Relaxed crystal structures

Ca3SnN (Pm-3m), relaxed in r2SCAN+rVV10:
{"group": "Pm-3m", "cell": {"a": 4.868}, "sites": [["Sn", "1a", 0, 0, 0], ["Ca", "3c", 0, 0.5, 0.5], ["N", "1b", 0.5, 0.5, 0.5]]}

Ca3GeN (Pm-3m), relaxed in r2SCAN+rVV10:
{"group": "Pm-3m", "cell": {"a": 4.778}, "sites": [["Ca", "3c", 0, 0.5, 0.5], ["Ge", "1a", 0, 0, 0], ["N", "1b", 0.5, 0.5, 0.5]]}

Ca3InN (Pm-3m), relaxed in r2SCAN+rVV10:
{"group": "Pm-3m", "cell": {"a": 4.907}, "sites": [["In", "1a", 0, 0, 0], ["Ca", "3c", 0, 0.5, 0.5], ["N", "1b", 0.5, 0.5, 0.5]]}

Mg3GeN (Pm-3m), relaxed in PBEsol:
{"group": "Pm-3m", "cell": {"a": 4.24}, "sites": [["Ge", "1a", 0, 0, 0], ["Mg", "3c", 0, 0.5, 0.5], ["N", "1b", 0.5, 0.5, 0.5]]}

Mg3ZrN (P3m1), relaxed in r2SCAN+rVV10:
{"group": "P3m1", "cell": {"a": 3.213, "c": 20.469}, "sites": [["Zr", "1a", 0, 0, 0], ["N", "1c", "2/3", "1/3", 0.0649], ["Zr", "1b", "1/3", "2/3", 0.127], ["N", "1a", 0, 0, 0.1912], ["Mg", "1c", "2/3", "1/3", 0.2492], ["Mg", "1b", "1/3", "2/3", 0.3778], ["Mg", "1c", "2/3", "1/3", 0.5017], ["Mg", "1b", "1/3", "2/3", 0.625], ["Mg", "1c", "2/3", "1/3", 0.7484], ["Mg", "1b", "1/3", "2/3", 0.874]]}

Ca3CN (C2/m), relaxed in r2SCAN+rVV10:
{"group": "C2/m", "cell": {"a": 6.6, "b": 10.888, "c": 6.806, "beta": 111.14}, "sites": [["Ca", "4i", 0.687, 0, 0.2339], ["Ca", "8j", 0.2521, 0.1812, 0.2035], ["C", "4i", 0.9577, 0, 0.0694], ["N", "4g", 0, 0.332, 0]]}

Mg3SiN (Pm-3m), relaxed in r2SCAN+rVV10:
{"group": "Pm-3m", "cell": {"a": 4.215}, "sites": [["Si", "1a", 0, 0, 0], ["Mg", "3c", 0, 0.5, 0.5], ["N", "1b", 0.5, 0.5, 0.5]]}

Mg3NbN (P-3m1), relaxed in PBEsol:
{"group": "P-3m1", "cell": {"a": 3.086, "c": 20.39}, "sites": [["Nb", "2d", "1/3", "2/3", 0.059], ["N", "2c", 0, 0, 0.1202], ["Mg", "2d", "1/3", "2/3", 0.82], ["Mg", "2d", "1/3", "2/3", 0.3101], ["Mg", "2d", "1/3", "2/3", 0.5628]]}

Sc3BeN (Pm-3m), relaxed in r2SCAN+rVV10:
{"group": "Pm-3m", "cell": {"a": 4.344}, "sites": [["Be", "1a", 0, 0, 0], ["Sc", "3c", 0, 0.5, 0.5], ["N", "1b", 0.5, 0.5, 0.5]]}
